Relaxed structures from a DFT study of NiF2 (P42/mnm)

They can include metastable forms and reference structures, such as a clean host or a free molecule. Learned potentials proposed many of the starting structures, and made any amorphous part.

A crystal (NiF2, net moment 4 μB), relaxed in rev-vdW-DF2:
{"group": "P4_2/mnm", "cell": {"a": 4.661, "c": 3.112}, "sites": [["F", "4f", 0.1958, 0.1958, 0], ["Ni", "2b", 0, 0, 0.5]]}

A crystal (NiF2), relaxed in rev-vdW-DF2:
{"group": "P4_2/mnm", "cell": {"a": 4.67, "c": 3.081}, "sites": [["F", "4f", 0.1971, 0.1971, 0], ["Ni", "2b", 0, 0, 0.5]]}

A crystal (NiF2, net moment 4 μB), relaxed in rev-vdW-DF2:
{"group": "Pnnm", "cell": {"a": 4.599, "b": 4.709, "c": 3.108}, "sites": [["F", "4g", 0.2135, 0.8213, 0.5], ["Ni", "2a", 0, 0, 0]]}

A crystal (NiF2), relaxed in rev-vdW-DF2:
{"group": "P4_2/mnm", "cell": {"a": 4.671, "c": 3.081}, "sites": [["F", "4f", 0.1971, 0.8029, 0.5], ["Ni", "2a", 0, 0, 0]]}
